Relaxed surfaces of ZrCo5Si3 (P63/m)

Miller indices refer to the conventional cell with roughly a = 14.5 Å, c = 3.6 Å. A slab's termination, or an adsorbate's site, needn't be the most stable one. Unless it was free, the lattice is the bulk crystal's, which may come from another functional.

A (10-10) slab (30 Co, 18 Si and 6 Zr atoms, net moment 13.3 μB), relaxed in RPBE:
54
Lattice="3.6541 0 0 0 14.6181 0 0 0 26.9838" pbc="T T F"
Co 0.914 13.248 7.708
Si 0.914 6.005 7.781
Co 0.914 3.683 7.945
Co 2.741 7.372 8.12
Si 2.741 11.735 8.444
Co 0.914 1.136 8.576
Zr 0.914 9.539 8.643
Si 2.741 2.581 8.718
Co 2.741 5.004 8.929
Co 2.741 13.959 9.045
Co 0.914 12.239 9.915
Co 0.914 6.748 9.953
Si 2.741 8.206 10.219
Si 0.914 14.476 10.447
Co 2.741 10.503 10.481
Co 2.741 1.271 10.596
Zr 0.914 3.544 10.797
Si 2.741 5.74 11.126
Co 0.914 8.811 11.562
Si 0.914 11.053 11.853
Zr 2.741 13.189 12.166
Co 0.914 0.857 12.456
Co 0.914 6.381 12.541
Si 2.741 2.283 12.613
Si 2.741 7.889 12.79
Co 2.741 4.483 13.019
Co 2.741 10.167 12.986
Co 0.914 2.826 13.965
Co 0.914 11.76 13.998
Si 0.914 14.038 14.194
Co 2.741 0.928 14.443
Si 0.914 5.026 14.371
Co 2.741 6.452 14.528
Zr 0.914 8.738 14.818
Si 2.741 10.874 15.131
Co 2.741 13.116 15.422
Si 0.914 1.569 15.858
Zr 2.741 3.765 16.186
Co 0.914 6.038 16.388
Si 2.741 7.451 16.537
Co 0.914 11.424 16.503
Si 0.914 13.721 16.765
Co 2.741 0.561 17.031
Co 2.741 9.688 17.069
Co 0.914 7.969 17.939
Co 0.914 2.305 18.055
Si 0.914 4.729 18.265
Zr 2.741 12.388 18.341
Co 2.741 6.173 18.408
Si 0.914 10.192 18.54
Co 0.914 14.555 18.864
Co 2.741 3.627 19.039
Si 2.741 1.304 19.202
Co 2.741 8.679 19.275

A (10-10) slab with O added as an adsorbate (60 Co, 1 O, 36 Si and 12 Zr atoms, net moment 26.9 μB), relaxed in RPBE with the first 74 atoms held:
109
Lattice="7.3082 0 0 0 14.6181 0 0 0 26.9838" pbc="T T F"
Si 0.914 6.005 6.531
Si 4.568 6.005 6.531
Co 0.914 13.248 6.458
Co 4.568 13.248 6.458
Co 0.914 3.683 6.695
Co 4.568 3.683 6.695
Co 2.741 7.372 6.87
Co 6.395 7.372 6.87
Si 2.741 11.735 7.194
Si 6.395 11.735 7.194
Co 0.914 1.136 7.326
Co 4.568 1.136 7.326
Zr 0.914 9.539 7.393
Zr 4.568 9.539 7.393
Si 2.741 2.581 7.468
Si 6.395 2.581 7.468
Co 2.741 5.004 7.679
Co 6.395 5.004 7.679
Co 2.741 13.959 7.795
Co 6.395 13.959 7.795
Co 0.914 6.748 8.703
Co 4.568 6.748 8.703
Co 0.914 12.239 8.665
Co 4.568 12.239 8.665
Si 2.741 8.206 8.969
Si 6.395 8.206 8.969
Co 2.741 10.503 9.231
Co 6.395 10.503 9.231
Si 0.914 14.476 9.197
Si 4.568 14.476 9.197
Co 2.741 1.271 9.346
Co 6.395 1.271 9.346
Zr 0.914 3.544 9.547
Zr 4.568 3.544 9.547
Si 2.741 5.74 9.876
Si 6.395 5.74 9.876
Co 0.914 8.811 10.312
Co 4.568 8.811 10.312
Si 0.914 11.053 10.603
Si 4.568 11.053 10.603
Zr 2.741 13.189 10.916
Zr 6.395 13.189 10.916
Co 0.914 0.857 11.206
Co 4.568 0.857 11.206
Co 0.914 6.381 11.291
Co 4.568 6.381 11.291
Si 2.741 2.283 11.363
Si 6.395 2.283 11.363
Si 2.741 7.889 11.54
Si 6.395 7.889 11.54
Co 2.741 10.167 11.736
Co 6.395 10.167 11.736
Co 2.741 4.483 11.769
Co 6.395 4.483 11.769
Co 0.914 2.826 12.715
Co 4.568 2.826 12.715
Co 0.914 11.76 12.748
Co 4.568 11.76 12.748
Si 0.914 14.038 12.944
Si 4.568 14.038 12.944
Si 0.914 5.026 13.121
Si 4.568 5.026 13.121
Co 2.741 0.928 13.193
Co 6.395 0.928 13.193
Co 2.741 6.452 13.278
Co 6.395 6.452 13.278
Zr 0.914 8.738 13.568
Zr 4.568 8.738 13.568
Si 2.741 10.874 13.881
Si 6.395 10.874 13.881
Co 2.741 13.116 14.172
Co 6.395 13.116 14.172
Si 0.914 1.569 14.608
Si 4.568 1.569 14.608
Zr 2.739 3.759 14.936
Zr 6.396 3.762 14.93
Co 0.914 6.019 15.129
Co 4.568 6.047 15.14
Co 4.568 11.403 15.249
Si 2.743 7.45 15.284
Si 6.393 7.449 15.285
Co 0.913 11.45 15.278
Si 0.915 13.756 15.47
Si 4.566 13.673 15.571
Co 2.743 0.573 15.767
Co 6.392 0.568 15.77
Co 2.772 9.68 15.806
Co 6.363 9.68 15.806
Co 0.914 7.883 16.694
Co 4.568 7.982 16.701
Co 0.906 2.303 16.815
Co 4.574 2.322 16.788
Si 0.914 4.743 17.025
Si 4.568 4.715 17.006
Si 0.913 10.053 17.14
Co 2.757 6.18 17.156
Co 6.379 6.174 17.156
Si 4.569 10.233 17.299
Zr 2.598 12.44 17.259
Zr 6.54 12.451 17.26
Co 0.924 14.581 17.62
Co 4.556 14.594 17.617
Co 2.735 3.679 17.82
Co 6.401 3.664 17.815
Si 6.382 1.346 17.928
Si 2.751 1.378 17.916
Co 2.739 8.702 18.016
Co 6.396 8.698 18.016
O 0.915 12.816 18.451

A (10-10) slab with CO added as an adsorbate (1 C, 60 Co, 1 O, 36 Si and 12 Zr atoms, net moment 27 μB), relaxed in RPBE with the first 74 atoms held:
110
Lattice="7.3082 0 0 0 14.6181 0 0 0 26.9838" pbc="T T F"
Si 0.914 6.005 6.531
Si 4.568 6.005 6.531
Co 0.914 13.248 6.458
Co 4.568 13.248 6.458
Co 0.914 3.683 6.695
Co 4.568 3.683 6.695
Co 2.741 7.372 6.87
Co 6.395 7.372 6.87
Si 2.741 11.735 7.194
Si 6.395 11.735 7.194
Co 0.914 1.136 7.326
Co 4.568 1.136 7.326
Zr 0.914 9.539 7.393
Zr 4.568 9.539 7.393
Si 2.741 2.581 7.468
Si 6.395 2.581 7.468
Co 2.741 5.004 7.679
Co 6.395 5.004 7.679
Co 2.741 13.959 7.795
Co 6.395 13.959 7.795
Co 0.914 6.748 8.703
Co 4.568 6.748 8.703
Co 0.914 12.239 8.665
Co 4.568 12.239 8.665
Si 2.741 8.206 8.969
Si 6.395 8.206 8.969
Co 2.741 10.503 9.231
Co 6.395 10.503 9.231
Si 0.914 14.476 9.197
Si 4.568 14.476 9.197
Co 2.741 1.271 9.346
Co 6.395 1.271 9.346
Zr 0.914 3.544 9.547
Zr 4.568 3.544 9.547
Si 2.741 5.74 9.876
Si 6.395 5.74 9.876
Co 0.914 8.811 10.312
Co 4.568 8.811 10.312
Si 0.914 11.053 10.603
Si 4.568 11.053 10.603
Zr 2.741 13.189 10.916
Zr 6.395 13.189 10.916
Co 0.914 0.857 11.206
Co 4.568 0.857 11.206
Co 0.914 6.381 11.291
Co 4.568 6.381 11.291
Si 2.741 2.283 11.363
Si 6.395 2.283 11.363
Si 2.741 7.889 11.54
Si 6.395 7.889 11.54
Co 2.741 10.167 11.736
Co 6.395 10.167 11.736
Co 2.741 4.483 11.769
Co 6.395 4.483 11.769
Co 0.914 2.826 12.715
Co 4.568 2.826 12.715
Co 0.914 11.76 12.748
Co 4.568 11.76 12.748
Si 0.914 14.038 12.944
Si 4.568 14.038 12.944
Si 0.914 5.026 13.121
Si 4.568 5.026 13.121
Co 2.741 0.928 13.193
Co 6.395 0.928 13.193
Co 2.741 6.452 13.278
Co 6.395 6.452 13.278
Zr 0.914 8.738 13.568
Zr 4.568 8.738 13.568
Si 2.741 10.874 13.881
Si 6.395 10.874 13.881
Co 2.741 13.116 14.172
Co 6.395 13.116 14.172
Si 0.914 1.569 14.608
Si 4.568 1.569 14.608
Zr 2.744 3.761 14.936
Zr 6.391 3.761 14.936
Co 0.914 6.033 15.14
Co 4.568 6.045 15.135
Co 0.914 11.427 15.249
Co 4.568 11.424 15.243
Si 2.741 7.453 15.284
Si 6.395 7.453 15.284
Si 0.914 13.719 15.512
Si 4.568 13.716 15.549
Co 2.72 0.562 15.771
Co 6.415 0.562 15.771
Co 2.746 9.689 15.818
Co 6.39 9.689 15.818
Co 0.914 7.969 16.678
Co 4.568 7.963 16.695
Co 0.914 2.281 16.814
Co 4.568 2.323 16.796
Si 0.914 4.683 17.002
Si 4.568 4.766 17.022
Zr 2.729 12.359 17.092
Zr 6.406 12.359 17.092
Co 2.715 6.177 17.155
Co 6.42 6.177 17.155
Si 0.914 10.183 17.271
Si 4.568 10.195 17.284
Co 4.568 0.021 17.628
Co 0.914 14.508 17.724
Co 2.763 3.656 17.813
Co 6.373 3.656 17.813
Si 2.718 1.342 17.928
Si 6.417 1.342 17.928
Co 2.738 8.679 18.025
Co 6.398 8.679 18.025
C 0.914 13.597 19.208
O 0.914 13.082 20.266

A (10-10) slab with CO added as an adsorbate (1 C, 60 Co, 1 O, 36 Si and 12 Zr atoms, net moment 27.2 μB), relaxed in RPBE with the first 74 atoms held:
110
Lattice="7.3082 0 0 0 14.6181 0 0 0 26.9838" pbc="T T F"
Si 0.914 6.005 6.531
Si 4.568 6.005 6.531
Co 0.914 13.248 6.458
Co 4.568 13.248 6.458
Co 0.914 3.683 6.695
Co 4.568 3.683 6.695
Co 2.741 7.372 6.87
Co 6.395 7.372 6.87
Si 2.741 11.735 7.194
Si 6.395 11.735 7.194
Co 0.914 1.136 7.326
Co 4.568 1.136 7.326
Zr 0.914 9.539 7.393
Zr 4.568 9.539 7.393
Si 2.741 2.581 7.468
Si 6.395 2.581 7.468
Co 2.741 5.004 7.679
Co 6.395 5.004 7.679
Co 2.741 13.959 7.795
Co 6.395 13.959 7.795
Co 0.914 6.748 8.703
Co 4.568 6.748 8.703
Co 0.914 12.239 8.665
Co 4.568 12.239 8.665
Si 2.741 8.206 8.969
Si 6.395 8.206 8.969
Co 2.741 10.503 9.231
Co 6.395 10.503 9.231
Si 0.914 14.476 9.197
Si 4.568 14.476 9.197
Co 2.741 1.271 9.346
Co 6.395 1.271 9.346
Zr 0.914 3.544 9.547
Zr 4.568 3.544 9.547
Si 2.741 5.74 9.876
Si 6.395 5.74 9.876
Co 0.914 8.811 10.312
Co 4.568 8.811 10.312
Si 0.914 11.053 10.603
Si 4.568 11.053 10.603
Zr 2.741 13.189 10.916
Zr 6.395 13.189 10.916
Co 0.914 0.857 11.206
Co 4.568 0.857 11.206
Co 0.914 6.381 11.291
Co 4.568 6.381 11.291
Si 2.741 2.283 11.363
Si 6.395 2.283 11.363
Si 2.741 7.889 11.54
Si 6.395 7.889 11.54
Co 2.741 10.167 11.736
Co 6.395 10.167 11.736
Co 2.741 4.483 11.769
Co 6.395 4.483 11.769
Co 0.914 2.826 12.715
Co 4.568 2.826 12.715
Co 0.914 11.76 12.748
Co 4.568 11.76 12.748
Si 0.914 14.038 12.944
Si 4.568 14.038 12.944
Si 0.914 5.026 13.121
Si 4.568 5.026 13.121
Co 2.741 0.928 13.193
Co 6.395 0.928 13.193
Co 2.741 6.452 13.278
Co 6.395 6.452 13.278
Zr 0.914 8.738 13.568
Zr 4.568 8.738 13.568
Si 2.741 10.874 13.881
Si 6.395 10.874 13.881
Co 2.741 13.116 14.172
Co 6.395 13.116 14.172
Si 0.914 1.569 14.608
Si 4.568 1.569 14.608
Zr 2.741 3.772 14.907
Zr 6.392 3.748 14.96
Co 0.914 6.034 15.139
Co 4.567 6.043 15.135
Co 4.561 11.422 15.244
Si 2.74 7.45 15.29
Si 6.395 7.455 15.277
Co 0.918 11.428 15.251
Si 0.901 13.718 15.518
Si 4.581 13.715 15.545
Co 2.725 0.544 15.782
Co 6.416 0.585 15.752
Co 2.744 9.691 15.82
Co 6.389 9.689 15.816
Co 0.91 7.971 16.678
Co 4.57 7.968 16.691
Co 0.989 2.28 16.823
Co 4.503 2.313 16.805
Si 0.916 4.701 17.004
Si 4.57 4.755 17.018
Zr 6.397 12.324 17.088
Zr 2.732 12.401 17.106
Co 2.725 6.148 17.152
Co 6.412 6.211 17.162
Si 0.928 10.186 17.27
Si 4.548 10.195 17.287
Co 4.671 14.611 17.633
Co 0.782 14.511 17.731
Co 2.758 3.571 17.782
Co 6.385 3.725 17.824
Si 6.411 1.481 17.871
Si 2.728 1.145 17.989
Co 2.736 8.658 18.025
Co 6.397 8.704 18.027
C 0.825 13.59 19.209
O 0.851 13.066 20.261

A (10-10) slab with H added as an adsorbate (60 Co, 1 H, 36 Si and 12 Zr atoms, net moment 27.5 μB), relaxed in RPBE with the first 74 atoms held:
109
Lattice="7.3082 0 0 0 14.6181 0 0 0 26.9838" pbc="T T F"
Si 0.914 6.005 6.531
Si 4.568 6.005 6.531
Co 0.914 13.248 6.458
Co 4.568 13.248 6.458
Co 0.914 3.683 6.695
Co 4.568 3.683 6.695
Co 2.741 7.372 6.87
Co 6.395 7.372 6.87
Si 2.741 11.735 7.194
Si 6.395 11.735 7.194
Co 0.914 1.136 7.326
Co 4.568 1.136 7.326
Zr 0.914 9.539 7.393
Zr 4.568 9.539 7.393
Si 2.741 2.581 7.468
Si 6.395 2.581 7.468
Co 2.741 5.004 7.679
Co 6.395 5.004 7.679
Co 2.741 13.959 7.795
Co 6.395 13.959 7.795
Co 0.914 6.748 8.703
Co 4.568 6.748 8.703
Co 0.914 12.239 8.665
Co 4.568 12.239 8.665
Si 2.741 8.206 8.969
Si 6.395 8.206 8.969
Co 2.741 10.503 9.231
Co 6.395 10.503 9.231
Si 0.914 14.476 9.197
Si 4.568 14.476 9.197
Co 2.741 1.271 9.346
Co 6.395 1.271 9.346
Zr 0.914 3.544 9.547
Zr 4.568 3.544 9.547
Si 2.741 5.74 9.876
Si 6.395 5.74 9.876
Co 0.914 8.811 10.312
Co 4.568 8.811 10.312
Si 0.914 11.053 10.603
Si 4.568 11.053 10.603
Zr 2.741 13.189 10.916
Zr 6.395 13.189 10.916
Co 0.914 0.857 11.206
Co 4.568 0.857 11.206
Co 0.914 6.381 11.291
Co 4.568 6.381 11.291
Si 2.741 2.283 11.363
Si 6.395 2.283 11.363
Si 2.741 7.889 11.54
Si 6.395 7.889 11.54
Co 2.741 10.167 11.736
Co 6.395 10.167 11.736
Co 2.741 4.483 11.769
Co 6.395 4.483 11.769
Co 0.914 2.826 12.715
Co 4.568 2.826 12.715
Co 0.914 11.76 12.748
Co 4.568 11.76 12.748
Si 0.914 14.038 12.944
Si 4.568 14.038 12.944
Si 0.914 5.026 13.121
Si 4.568 5.026 13.121
Co 2.741 0.928 13.193
Co 6.395 0.928 13.193
Co 2.741 6.452 13.278
Co 6.395 6.452 13.278
Zr 0.914 8.738 13.568
Zr 4.568 8.738 13.568
Si 2.741 10.874 13.881
Si 6.395 10.874 13.881
Co 2.741 13.116 14.172
Co 6.395 13.116 14.172
Si 0.914 1.569 14.608
Si 4.568 1.569 14.608
Zr 2.743 3.762 14.935
Zr 6.392 3.762 14.935
Co 0.914 6.032 15.138
Co 4.568 6.043 15.138
Co 4.568 11.418 15.242
Si 2.74 7.453 15.286
Si 6.396 7.453 15.286
Co 0.914 11.431 15.256
Si 0.914 13.736 15.492
Si 4.568 13.701 15.546
Co 2.74 0.57 15.766
Co 6.396 0.57 15.766
Co 2.746 9.691 15.818
Co 6.389 9.691 15.818
Co 0.914 7.959 16.686
Co 4.568 7.977 16.688
Co 0.914 2.272 16.822
Co 4.568 2.31 16.808
Si 0.914 4.711 17.013
Si 4.568 4.744 17.022
Zr 2.691 12.393 17.128
Zr 6.445 12.393 17.128
Co 2.733 6.173 17.155
Co 6.403 6.173 17.155
Si 0.914 10.169 17.262
Si 4.568 10.214 17.285
Co 0.914 14.503 17.624
Co 4.568 14.591 17.633
Co 2.748 3.632 17.79
Co 6.387 3.632 17.79
Si 2.721 1.308 17.942
Si 6.414 1.308 17.942
Co 2.745 8.683 18.023
Co 6.39 8.683 18.023
H 0.914 13.089 18.401

A (10-10) slab (30 Co, 18 Si and 6 Zr atoms, net moment 12.5 μB), relaxed in r2SCAN:
54
Lattice="3.6086 0 0 0 14.4082 0 0 0 26.7995" pbc="T T F"
Si 0.902 5.999 7.744
Co 0.902 13.071 7.705
Co 0.902 3.69 7.911
Co 2.706 7.302 8.085
Si 2.706 11.561 8.443
Co 0.902 1.094 8.51
Zr 0.902 9.391 8.569
Si 2.706 2.545 8.71
Co 2.706 4.94 8.879
Co 2.706 13.793 9.003
Co 0.902 6.627 9.935
Co 0.902 12.076 9.881
Si 2.706 8.092 10.166
Co 2.706 10.36 10.443
Si 0.902 14.281 10.415
Co 2.706 1.242 10.553
Zr 0.902 3.505 10.772
Si 2.706 5.662 11.068
Co 0.902 8.682 11.495
Si 0.902 10.89 11.78
Zr 2.706 13.003 12.114
Co 0.902 0.85 12.393
Si 2.706 2.247 12.539
Co 0.902 6.29 12.466
Si 2.706 7.773 12.689
Co 2.706 4.419 12.939
Co 2.706 10.025 12.893
Co 0.902 2.785 13.861
Co 0.902 11.587 13.907
Si 0.902 13.839 14.11
Co 2.706 0.914 14.333
Si 0.902 4.957 14.261
Co 2.706 6.354 14.406
Zr 0.902 8.609 14.685
Si 2.706 10.722 15.02
Co 2.706 12.93 15.305
Si 0.902 1.543 15.732
Zr 2.706 3.7 16.027
Co 0.902 5.962 16.247
Si 2.706 7.331 16.384
Co 0.902 11.252 16.357
Si 0.902 13.52 16.634
Co 2.706 0.577 16.864
Co 2.706 9.536 16.918
Co 0.902 7.819 17.797
Co 0.902 2.264 17.921
Si 0.902 4.659 18.09
Zr 2.706 12.221 18.231
Co 2.706 6.11 18.289
Si 0.902 10.051 18.356
Co 0.902 14.31 18.714
Co 2.706 3.514 18.888
Si 2.706 1.205 19.055
Co 2.706 8.541 19.095

A (10-10) slab with H2O added as an adsorbate (60 Co, 2 H, 1 O, 36 Si and 12 Zr atoms, net moment 25.1 μB), relaxed in r2SCAN with the first 54 atoms held:
111
Lattice="7.2171 0 0 0 14.4082 0 0 0 26.7995" pbc="T T F"
Si 0.902 5.999 6.494
Si 4.511 5.999 6.494
Co 0.902 13.071 6.455
Co 4.511 13.071 6.455
Co 0.902 3.69 6.661
Co 4.511 3.69 6.661
Co 2.706 7.302 6.835
Co 6.315 7.302 6.835
Si 2.706 11.561 7.193
Si 6.315 11.561 7.193
Co 0.902 1.094 7.26
Co 4.511 1.094 7.26
Zr 0.902 9.391 7.319
Zr 4.511 9.391 7.319
Si 2.706 2.545 7.46
Si 6.315 2.545 7.46
Co 2.706 4.94 7.629
Co 6.315 4.94 7.629
Co 2.706 13.793 7.753
Co 6.315 13.793 7.753
Co 0.902 12.076 8.631
Co 4.511 12.076 8.631
Co 0.902 6.627 8.685
Co 4.511 6.627 8.685
Si 2.706 8.092 8.916
Si 6.315 8.092 8.916
Co 2.706 10.36 9.193
Co 6.315 10.36 9.193
Si 0.902 14.281 9.165
Si 4.511 14.281 9.165
Co 2.706 1.242 9.303
Co 6.315 1.242 9.303
Zr 0.902 3.505 9.522
Zr 4.511 3.505 9.522
Si 2.706 5.662 9.818
Si 6.315 5.662 9.818
Co 0.902 8.682 10.245
Co 4.511 8.682 10.245
Si 0.902 10.89 10.53
Si 4.511 10.89 10.53
Zr 2.706 13.003 10.864
Zr 6.315 13.003 10.864
Co 0.902 0.85 11.143
Co 4.511 0.85 11.143
Co 0.902 6.29 11.216
Co 4.511 6.29 11.216
Si 2.706 2.247 11.289
Si 6.315 2.247 11.289
Si 2.706 7.773 11.439
Si 6.315 7.773 11.439
Co 2.706 10.025 11.643
Co 6.315 10.025 11.643
Co 2.706 4.419 11.689
Co 6.315 4.419 11.689
Co 0.901 2.785 12.609
Co 4.511 2.785 12.609
Co 0.905 11.588 12.656
Co 4.508 11.588 12.656
Si 0.901 13.841 12.866
Si 4.512 13.841 12.866
Si 0.897 4.956 13.01
Si 4.515 4.956 13.01
Co 2.706 0.916 13.088
Co 6.315 0.913 13.081
Co 2.706 6.355 13.157
Co 6.315 6.353 13.154
Zr 0.903 8.611 13.432
Zr 4.51 8.611 13.432
Si 2.706 10.725 13.767
Si 6.315 10.727 13.772
Co 2.706 12.935 14.061
Co 6.315 12.928 14.051
Si 0.91 1.54 14.475
Si 4.503 1.54 14.475
Zr 2.706 3.711 14.748
Zr 6.315 3.684 14.808
Co 0.904 5.964 14.994
Co 4.508 5.964 14.994
Si 2.706 7.337 15.14
Si 6.315 7.332 15.125
Co 0.91 11.254 15.105
Co 4.503 11.254 15.105
Si 0.9 13.506 15.403
Si 4.512 13.506 15.403
Co 2.706 0.553 15.633
Co 6.315 0.584 15.589
Co 2.706 9.546 15.673
Co 6.315 9.53 15.656
Co 0.901 7.814 16.547
Co 4.512 7.814 16.547
Co 0.986 2.277 16.656
Co 4.427 2.277 16.656
Si 0.902 4.655 16.828
Si 4.511 4.655 16.828
Co 2.706 6.098 17.046
Co 6.315 6.148 17.041
Zr 6.315 12.173 16.968
Si 0.911 10.043 17.083
Si 4.502 10.043 17.083
Zr 2.706 12.255 17.101
Co 0.752 14.335 17.473
Co 4.661 14.335 17.473
Co 2.706 3.471 17.632
Si 6.315 1.456 17.683
Co 6.315 3.673 17.693
Co 6.315 8.573 17.841
Si 2.706 1.033 17.86
Co 2.706 8.523 17.85
O 2.706 12.183 19.451
H 1.934 12.728 19.677
H 3.478 12.728 19.677

A (10-10) slab with H2O added as an adsorbate (60 Co, 2 H, 1 O, 36 Si and 12 Zr atoms, net moment 24.9 μB), relaxed in r2SCAN with the first 54 atoms held:
111
Lattice="7.2171 0 0 0 14.4082 0 0 0 26.7995" pbc="T T F"
Si 0.902 5.999 6.494
Si 4.511 5.999 6.494
Co 0.902 13.071 6.455
Co 4.511 13.071 6.455
Co 0.902 3.69 6.661
Co 4.511 3.69 6.661
Co 2.706 7.302 6.835
Co 6.315 7.302 6.835
Si 2.706 11.561 7.193
Si 6.315 11.561 7.193
Co 0.902 1.094 7.26
Co 4.511 1.094 7.26
Zr 0.902 9.391 7.319
Zr 4.511 9.391 7.319
Si 2.706 2.545 7.46
Si 6.315 2.545 7.46
Co 2.706 4.94 7.629
Co 6.315 4.94 7.629
Co 2.706 13.793 7.753
Co 6.315 13.793 7.753
Co 0.902 12.076 8.631
Co 4.511 12.076 8.631
Co 0.902 6.627 8.685
Co 4.511 6.627 8.685
Si 2.706 8.092 8.916
Si 6.315 8.092 8.916
Co 2.706 10.36 9.193
Co 6.315 10.36 9.193
Si 0.902 14.281 9.165
Si 4.511 14.281 9.165
Co 2.706 1.242 9.303
Co 6.315 1.242 9.303
Zr 0.902 3.505 9.522
Zr 4.511 3.505 9.522
Si 2.706 5.662 9.818
Si 6.315 5.662 9.818
Co 0.902 8.682 10.245
Co 4.511 8.682 10.245
Si 0.902 10.89 10.53
Si 4.511 10.89 10.53
Zr 2.706 13.003 10.864
Zr 6.315 13.003 10.864
Co 0.902 0.85 11.143
Co 4.511 0.85 11.143
Co 0.902 6.29 11.216
Co 4.511 6.29 11.216
Si 2.706 2.247 11.289
Si 6.315 2.247 11.289
Si 2.706 7.773 11.439
Si 6.315 7.773 11.439
Co 2.706 10.025 11.643
Co 6.315 10.025 11.643
Co 2.706 4.419 11.689
Co 6.315 4.419 11.689
Co 0.903 2.786 12.609
Co 4.51 2.786 12.609
Co 0.906 11.587 12.656
Co 4.507 11.585 12.657
Si 0.902 13.839 12.862
Si 4.511 13.838 12.862
Si 0.896 4.958 13.01
Si 4.517 4.958 13.011
Co 2.707 0.913 13.085
Co 6.315 0.913 13.079
Co 2.707 6.353 13.158
Co 6.315 6.357 13.16
Zr 0.9 8.607 13.434
Zr 4.513 8.605 13.435
Si 2.706 10.718 13.774
Si 6.317 10.723 13.772
Co 6.316 12.926 14.047
Co 2.705 12.936 14.066
Si 0.914 1.542 14.473
Si 4.499 1.544 14.474
Zr 2.706 3.723 14.752
Zr 6.315 3.673 14.801
Co 0.897 5.962 14.997
Co 4.517 5.962 14.998
Si 2.706 7.332 15.142
Si 6.318 7.339 15.14
Co 0.913 11.25 15.107
Co 4.503 11.255 15.103
Si 0.881 13.514 15.389
Si 4.533 13.516 15.389
Co 2.707 0.551 15.626
Co 6.315 0.596 15.585
Co 2.702 9.532 15.687
Co 6.323 9.539 15.67
Co 4.488 7.821 16.549
Co 0.93 7.803 16.577
Co 0.994 2.257 16.665
Co 4.42 2.261 16.664
Si 0.882 4.641 16.828
Si 4.53 4.638 16.828
Co 2.707 5.987 16.956
Zr 6.318 12.151 16.976
Zr 2.707 12.288 16.995
Co 6.316 6.151 17.051
Si 0.955 10.045 17.108
Si 4.461 10.047 17.091
Co 0.737 14.314 17.467
Co 4.672 14.314 17.471
Co 2.703 3.445 17.631
Si 6.314 1.456 17.685
Co 6.313 3.67 17.71
Co 6.308 8.587 17.824
Si 2.704 0.97 17.866
Co 2.717 8.522 17.937
H 2.029 6.886 19.678
H 3.558 6.97 19.678
O 2.761 7.52 19.743

A (10-10) slab with NH3 added as an adsorbate (60 Co, 3 H, 1 N, 36 Si and 12 Zr atoms, net moment 24.8 μB), relaxed in r2SCAN with the first 54 atoms held:
112
Lattice="7.2171 0 0 0 14.4082 0 0 0 26.7995" pbc="T T F"
Si 0.902 5.999 6.494
Si 4.511 5.999 6.494
Co 0.902 13.071 6.455
Co 4.511 13.071 6.455
Co 0.902 3.69 6.661
Co 4.511 3.69 6.661
Co 2.706 7.302 6.835
Co 6.315 7.302 6.835
Si 2.706 11.561 7.193
Si 6.315 11.561 7.193
Co 0.902 1.094 7.26
Co 4.511 1.094 7.26
Zr 0.902 9.391 7.319
Zr 4.511 9.391 7.319
Si 2.706 2.545 7.46
Si 6.315 2.545 7.46
Co 2.706 4.94 7.629
Co 6.315 4.94 7.629
Co 2.706 13.793 7.753
Co 6.315 13.793 7.753
Co 0.902 12.076 8.631
Co 4.511 12.076 8.631
Co 0.902 6.627 8.685
Co 4.511 6.627 8.685
Si 2.706 8.092 8.916
Si 6.315 8.092 8.916
Co 2.706 10.36 9.193
Co 6.315 10.36 9.193
Si 0.902 14.281 9.165
Si 4.511 14.281 9.165
Co 2.706 1.242 9.303
Co 6.315 1.242 9.303
Zr 0.902 3.505 9.522
Zr 4.511 3.505 9.522
Si 2.706 5.662 9.818
Si 6.315 5.662 9.818
Co 0.902 8.682 10.245
Co 4.511 8.682 10.245
Si 0.902 10.89 10.53
Si 4.511 10.89 10.53
Zr 2.706 13.003 10.864
Zr 6.315 13.003 10.864
Co 0.902 0.85 11.143
Co 4.511 0.85 11.143
Co 0.902 6.29 11.216
Co 4.511 6.29 11.216
Si 2.706 2.247 11.289
Si 6.315 2.247 11.289
Si 2.706 7.773 11.439
Si 6.315 7.773 11.439
Co 2.706 10.025 11.643
Co 6.315 10.025 11.643
Co 2.706 4.419 11.689
Co 6.315 4.419 11.689
Co 0.903 2.785 12.609
Co 4.51 2.786 12.609
Co 0.907 11.587 12.656
Co 4.507 11.585 12.657
Si 0.902 13.839 12.861
Si 4.511 13.838 12.862
Si 0.896 4.958 13.01
Si 4.517 4.958 13.011
Co 2.707 0.913 13.085
Co 6.314 0.913 13.079
Co 2.707 6.353 13.16
Co 6.315 6.357 13.161
Zr 0.9 8.607 13.433
Zr 4.513 8.606 13.433
Si 2.706 10.718 13.773
Si 6.316 10.723 13.771
Co 6.316 12.925 14.047
Co 2.705 12.936 14.066
Si 0.914 1.541 14.472
Si 4.499 1.544 14.474
Zr 2.706 3.722 14.752
Zr 6.315 3.673 14.802
Co 0.895 5.963 14.998
Co 4.518 5.961 15
Si 2.708 7.33 15.144
Si 6.315 7.342 15.142
Co 0.913 11.251 15.106
Co 4.501 11.254 15.104
Si 0.881 13.515 15.388
Si 4.532 13.517 15.388
Co 2.707 0.551 15.627
Co 6.315 0.593 15.585
Co 2.706 9.53 15.687
Co 6.318 9.542 15.668
Co 0.932 7.804 16.566
Co 4.484 7.814 16.558
Co 0.992 2.255 16.663
Co 4.421 2.259 16.664
Si 0.887 4.639 16.828
Si 4.526 4.638 16.83
Co 2.706 6.004 16.977
Co 6.316 6.145 17.045
Zr 6.317 12.152 16.972
Zr 2.707 12.284 16.992
Si 0.955 10.043 17.1
Si 4.46 10.044 17.094
Co 0.737 14.311 17.469
Co 4.673 14.312 17.472
Co 2.704 3.438 17.628
Si 6.314 1.454 17.684
Co 6.316 3.67 17.703
Co 6.316 8.588 17.818
Si 2.704 0.966 17.867
Co 2.707 8.547 17.945
N 2.725 7.755 19.818
H 3.536 7.15 19.901
H 1.902 7.169 19.929
H 2.745 8.423 20.582
